Relaxed structures from a DFT study of SiHF adsorbed on Mo/Si-terminated tetragonal MoSi2(110)

They can include metastable forms and reference structures, such as a clean host or a free molecule. Learned potentials proposed many of the starting structures, and made any amorphous part.

A slab (FHMo28Si57), relaxed in rev-vdW-DF2 with the first 42 atoms held:
87
Lattice="12.0174 0 0 -6.0044 10.4182 0 0 0 22.5" pbc="T T F"
Si 10.746 0.245 6
Mo 8.155 0.744 6
Si 5.564 1.243 6
Si 3.021 1.733 6
Mo 0.43 2.232 6
Si 9.857 2.732 6
Si 7.314 3.222 6
Mo 4.723 3.721 6
Si 2.132 4.22 6
Si -0.411 4.71 6
Mo -3.002 5.209 6
Si 6.424 5.708 6
Si 3.881 6.198 6
Mo 1.29 6.697 6
Si -1.301 7.197 6
Si -3.844 7.686 6
Mo 5.583 8.186 6
Si 2.992 8.685 6
Si 0.449 9.175 6
Mo -2.142 9.674 6
Si -4.733 10.173 6
Mo 0 0 8.274
Si 9.426 0.499 8.274
Si 6.884 0.989 8.274
Mo 4.293 1.488 8.274
Si 1.702 1.988 8.274
Si -0.841 2.477 8.274
Mo 8.585 2.977 8.274
Si 5.994 3.476 8.274
Si 3.451 3.966 8.274
Mo 0.86 4.465 8.274
Si -1.731 4.964 8.274
Si 7.744 5.454 8.274
Mo 5.153 5.953 8.274
Si 2.562 6.452 8.274
Si 0.019 6.942 8.274
Mo -2.572 7.441 8.274
Si 6.854 7.941 8.274
Si 4.312 8.431 8.274
Mo 1.721 8.93 8.274
Si -0.871 9.429 8.274
Si -3.413 9.919 8.274
Mo 8.163 0.738 10.507
Mo 0.426 2.229 10.508
Si 7.332 3.211 10.544
Si 2.112 4.22 10.545
Mo -3.004 5.212 10.507
Mo 1.289 6.702 10.507
Mo 5.585 8.194 10.5
Mo -2.142 9.677 10.516
Si 10.747 0.241 10.564
Si 5.579 1.229 10.586
Si 3.004 1.726 10.588
Si 9.873 2.727 10.552
Mo 4.719 3.705 10.62
Si -0.427 4.717 10.552
Si 6.425 5.717 10.593
Si 3.884 6.207 10.591
Si -1.301 7.199 10.558
Si -3.85 7.688 10.557
Si 2.995 8.682 10.56
Si 0.444 9.177 10.571
Si -4.726 10.17 10.573
Mo 8.632 2.964 12.694
Mo 0.817 4.486 12.695
Mo -2.574 7.448 12.702
Mo 1.724 8.931 12.715
Mo 6.008 10.401 12.716
Si 9.414 0.494 12.812
Si 6.946 0.977 12.834
Mo 4.286 1.448 12.8
Si 1.636 1.993 12.842
Si -0.808 2.473 12.827
Si 6.196 3.519 12.836
Si 3.282 4.079 12.836
Si -1.758 4.97 12.816
Si 7.809 5.47 12.848
Mo 5.159 5.977 12.763
Si 2.505 6.488 12.838
Si 0.023 6.957 12.8
Si 6.832 7.939 12.795
Si 4.333 8.415 12.796
Si -0.904 9.431 12.835
Si -3.378 9.91 12.838
Si 4.657 3.37 14.494
H 4.309 1.625 14.63
F 4.693 3.536 16.098

A slab (FHMo28Si57), relaxed in rev-vdW-DF2 with the first 42 atoms held:
87
Lattice="12.0174 0 0 -6.0044 10.4182 0 0 0 22.5" pbc="T T F"
Si 10.746 0.245 6
Mo 8.155 0.744 6
Si 5.564 1.243 6
Si 3.021 1.733 6
Mo 0.43 2.232 6
Si 9.857 2.732 6
Si 7.314 3.222 6
Mo 4.723 3.721 6
Si 2.132 4.22 6
Si -0.411 4.71 6
Mo -3.002 5.209 6
Si 6.424 5.708 6
Si 3.881 6.198 6
Mo 1.29 6.697 6
Si -1.301 7.197 6
Si -3.844 7.686 6
Mo 5.583 8.186 6
Si 2.992 8.685 6
Si 0.449 9.175 6
Mo -2.142 9.674 6
Si -4.733 10.173 6
Mo 0 0 8.274
Si 9.426 0.499 8.274
Si 6.884 0.989 8.274
Mo 4.293 1.488 8.274
Si 1.702 1.988 8.274
Si -0.841 2.477 8.274
Mo 8.585 2.977 8.274
Si 5.994 3.476 8.274
Si 3.451 3.966 8.274
Mo 0.86 4.465 8.274
Si -1.731 4.964 8.274
Si 7.744 5.454 8.274
Mo 5.153 5.953 8.274
Si 2.562 6.452 8.274
Si 0.019 6.942 8.274
Mo -2.572 7.441 8.274
Si 6.854 7.941 8.274
Si 4.312 8.431 8.274
Mo 1.721 8.93 8.274
Si -0.871 9.429 8.274
Si -3.413 9.919 8.274
Mo 8.153 0.75 10.507
Mo 0.431 2.241 10.5
Mo 4.723 3.724 10.516
Mo -2.995 5.204 10.507
Mo 1.286 6.694 10.508
Si -3.826 7.676 10.544
Si 2.972 8.685 10.545
Mo -2.145 9.677 10.507
Si 10.748 0.254 10.591
Si 5.564 1.246 10.558
Si 3.014 1.735 10.557
Si 9.859 2.729 10.56
Si 7.308 3.224 10.571
Si 2.138 4.218 10.574
Si -0.411 4.706 10.564
Si 6.438 5.695 10.587
Si 3.864 6.192 10.589
Si -1.284 7.193 10.552
Mo 5.579 8.17 10.621
Si 0.433 9.183 10.552
Si -4.732 10.183 10.593
Mo 4.29 1.496 12.701
Mo 8.587 2.978 12.714
Mo 0.855 4.448 12.716
Mo -2.526 7.429 12.693
Mo 1.676 8.952 12.695
Mo 0.005 0.024 12.763
Si 9.368 0.535 12.839
Si 6.887 1.004 12.8
Si 1.678 1.986 12.795
Si -0.821 2.462 12.796
Si 5.96 3.479 12.835
Si 3.486 3.958 12.839
Si -1.744 4.96 12.811
Si 7.806 5.442 12.834
Mo 5.145 5.915 12.801
Si 2.497 6.458 12.842
Si 0.052 6.938 12.826
Si 7.056 7.987 12.835
Si 4.142 8.547 12.834
Si -0.899 9.436 12.816
Si -3.349 9.935 12.848
Si 5.516 7.842 14.493
H 5.171 6.104 14.634
F 5.558 8.024 16.095

A slab (FHMo28Si57), relaxed in rev-vdW-DF2 with the first 42 atoms held:
87
Lattice="12.0174 0 0 -6.0044 10.4182 0 0 0 22.5" pbc="T T F"
Si 10.746 0.245 6
Mo 8.155 0.744 6
Si 5.564 1.243 6
Si 3.021 1.733 6
Mo 0.43 2.232 6
Si 9.857 2.732 6
Si 7.314 3.222 6
Mo 4.723 3.721 6
Si 2.132 4.22 6
Si -0.411 4.71 6
Mo -3.002 5.209 6
Si 6.424 5.708 6
Si 3.881 6.198 6
Mo 1.29 6.697 6
Si -1.301 7.197 6
Si -3.844 7.686 6
Mo 5.583 8.186 6
Si 2.992 8.685 6
Si 0.449 9.175 6
Mo -2.142 9.674 6
Si -4.733 10.173 6
Mo 0 0 8.274
Si 9.426 0.499 8.274
Si 6.884 0.989 8.274
Mo 4.293 1.488 8.274
Si 1.702 1.988 8.274
Si -0.841 2.477 8.274
Mo 8.585 2.977 8.274
Si 5.994 3.476 8.274
Si 3.451 3.966 8.274
Mo 0.86 4.465 8.274
Si -1.731 4.964 8.274
Si 7.744 5.454 8.274
Mo 5.153 5.953 8.274
Si 2.562 6.452 8.274
Si 0.019 6.942 8.274
Mo -2.572 7.441 8.274
Si 6.854 7.941 8.274
Si 4.312 8.431 8.274
Mo 1.721 8.93 8.274
Si -0.871 9.429 8.274
Si -3.413 9.919 8.274
Mo 8.153 0.737 10.53
Mo 0.43 2.235 10.513
Mo 4.724 3.72 10.514
Mo -3.002 5.208 10.514
Mo 5.588 8.187 10.515
Mo -2.148 9.677 10.51
Si 10.748 0.247 10.572
Si 5.563 1.245 10.575
Si 3.021 1.734 10.568
Si 9.857 2.731 10.567
Si 7.314 3.219 10.569
Si 2.134 4.217 10.571
Si -0.414 4.71 10.57
Si 6.428 5.706 10.568
Si 3.889 6.201 10.569
Mo 1.296 6.711 10.554
Si -1.309 7.201 10.56
Si -3.847 7.686 10.566
Si 3.01 8.684 10.569
Si 0.432 9.183 10.554
Si -4.732 10.176 10.567
Mo 0.005 0.006 12.721
Mo 4.29 1.486 12.725
Mo 8.584 2.972 12.72
Mo 0.855 4.462 12.724
Mo 5.16 5.951 12.721
Mo -2.577 7.443 12.717
Mo 1.723 8.928 12.746
Si 9.404 0.505 12.842
Si 1.676 1.996 12.819
Si -0.814 2.471 12.821
Si 5.976 3.475 12.819
Si 3.489 3.949 12.827
Si -1.767 4.956 12.829
Si 7.77 5.453 12.821
Si 2.563 6.389 12.836
Si -0.012 6.921 12.799
Si 6.831 7.946 12.825
Si 4.349 8.431 12.846
Si -0.902 9.434 12.828
Si -3.39 9.913 12.817
Si 6.911 0.973 12.854
Si 1.752 7.884 14.919
H 2.858 7.237 15.718
F 0.488 7.633 15.917

A slab (FHMo28Si57), relaxed in rev-vdW-DF2 with the first 42 atoms held:
87
Lattice="12.0174 0 0 -6.0044 10.4182 0 0 0 22.5" pbc="T T F"
Si 10.746 0.245 6
Mo 8.155 0.744 6
Si 5.564 1.243 6
Si 3.021 1.733 6
Mo 0.43 2.232 6
Si 9.857 2.732 6
Si 7.314 3.222 6
Mo 4.723 3.721 6
Si 2.132 4.22 6
Si -0.411 4.71 6
Mo -3.002 5.209 6
Si 6.424 5.708 6
Si 3.881 6.198 6
Mo 1.29 6.697 6
Si -1.301 7.197 6
Si -3.844 7.686 6
Mo 5.583 8.186 6
Si 2.992 8.685 6
Si 0.449 9.175 6
Mo -2.142 9.674 6
Si -4.733 10.173 6
Mo 0 0 8.274
Si 9.426 0.499 8.274
Si 6.884 0.989 8.274
Mo 4.293 1.488 8.274
Si 1.702 1.988 8.274
Si -0.841 2.477 8.274
Mo 8.585 2.977 8.274
Si 5.994 3.476 8.274
Si 3.451 3.966 8.274
Mo 0.86 4.465 8.274
Si -1.731 4.964 8.274
Si 7.744 5.454 8.274
Mo 5.153 5.953 8.274
Si 2.562 6.452 8.274
Si 0.019 6.942 8.274
Mo -2.572 7.441 8.274
Si 6.854 7.941 8.274
Si 4.312 8.431 8.274
Mo 1.721 8.93 8.274
Si -0.871 9.429 8.274
Si -3.413 9.919 8.274
Mo 8.153 0.744 10.52
Si 3.004 1.726 10.547
Mo 0.422 2.236 10.507
Mo 4.719 3.724 10.547
Mo -2.991 5.21 10.536
Mo 1.295 6.696 10.507
Si -1.285 7.204 10.547
Mo 5.579 8.181 10.533
Mo -2.145 9.672 10.491
Si 10.736 0.246 10.559
Si 5.56 1.227 10.554
Si 9.851 2.737 10.582
Si 7.316 3.229 10.611
Si 2.136 4.218 10.571
Si -0.412 4.713 10.572
Si 6.437 5.7 10.597
Si 3.875 6.198 10.57
Si -3.844 7.702 10.559
Si 3.001 8.684 10.574
Si 0.452 9.166 10.56
Si -4.737 10.182 10.56
Mo 11.995 0.026 12.71
Mo 4.237 1.428 12.689
Mo 0.867 4.461 12.715
Mo -2.52 7.497 12.691
Mo 1.736 8.918 12.716
Si 9.404 0.521 12.815
Si 6.907 0.931 12.836
Si 1.667 1.99 12.804
Si -0.835 2.499 12.801
Mo 8.539 2.981 12.798
Si 5.896 3.214 12.834
Si 7.895 5.645 12.829
Mo 5.199 5.958 12.804
Si 2.567 6.447 12.826
Si 0.065 6.935 12.805
Si 6.844 8.011 12.844
Si -0.864 9.448 12.783
Si -3.421 9.895 12.792
Si 3.439 3.926 12.858
Si -1.704 5.005 12.873
Si 4.344 8.403 12.859
Si 6.718 4.566 14.43
H 5.343 5.732 14.621
F 6.838 4.495 16.04

A slab (FHMo28Si57), relaxed in rev-vdW-DF2 with the first 42 atoms held:
87
Lattice="12.0174 0 0 -6.0044 10.4182 0 0 0 22.5" pbc="T T F"
Si 10.746 0.245 6
Mo 8.155 0.744 6
Si 5.564 1.243 6
Si 3.021 1.733 6
Mo 0.43 2.232 6
Si 9.857 2.732 6
Si 7.314 3.222 6
Mo 4.723 3.721 6
Si 2.132 4.22 6
Si -0.411 4.71 6
Mo -3.002 5.209 6
Si 6.424 5.708 6
Si 3.881 6.198 6
Mo 1.29 6.697 6
Si -1.301 7.197 6
Si -3.844 7.686 6
Mo 5.583 8.186 6
Si 2.992 8.685 6
Si 0.449 9.175 6
Mo -2.142 9.674 6
Si -4.733 10.173 6
Mo 0 0 8.274
Si 9.426 0.499 8.274
Si 6.884 0.989 8.274
Mo 4.293 1.488 8.274
Si 1.702 1.988 8.274
Si -0.841 2.477 8.274
Mo 8.585 2.977 8.274
Si 5.994 3.476 8.274
Si 3.451 3.966 8.274
Mo 0.86 4.465 8.274
Si -1.731 4.964 8.274
Si 7.744 5.454 8.274
Mo 5.153 5.953 8.274
Si 2.562 6.452 8.274
Si 0.019 6.942 8.274
Mo -2.572 7.441 8.274
Si 6.854 7.941 8.274
Si 4.312 8.431 8.274
Mo 1.721 8.93 8.274
Si -0.871 9.429 8.274
Si -3.413 9.919 8.274
Mo 8.162 0.745 10.511
Mo 0.424 2.236 10.512
Mo 4.72 3.712 10.533
Mo -3.002 5.211 10.514
Mo 1.292 6.697 10.512
Mo 5.583 8.184 10.515
Si 10.743 0.245 10.568
Si 5.583 1.244 10.559
Si 3.003 1.738 10.561
Si 9.857 2.735 10.567
Si 7.315 3.224 10.576
Si 2.13 4.222 10.574
Si -0.412 4.713 10.569
Si 6.423 5.706 10.569
Si 3.881 6.197 10.569
Si -1.298 7.197 10.571
Si -3.846 7.684 10.571
Si 2.995 8.683 10.566
Si 0.456 9.177 10.569
Mo -2.136 9.687 10.552
Si -4.743 10.178 10.557
Mo 12.013 0.002 12.719
Mo 4.287 1.484 12.745
Mo 8.589 2.981 12.722
Mo 0.858 4.469 12.724
Mo 5.15 5.947 12.721
Mo -2.575 7.442 12.726
Mo 1.727 8.932 12.717
Si 9.403 0.504 12.824
Si 6.924 0.989 12.825
Si 1.669 1.994 12.842
Si -0.818 2.475 12.819
Si -1.758 4.971 12.823
Si 7.77 5.448 12.822
Si 2.541 6.457 12.817
Si 0.054 6.933 12.824
Si 6.816 7.931 12.833
Si 4.334 8.43 12.823
Si -3.453 9.891 12.783
Si 5.959 3.471 12.857
Si 3.474 3.956 12.851
Si -0.875 9.386 12.85
Si 4.165 0.468 14.929
H -2.974 10.296 15.728
F 5.411 0.199 15.946
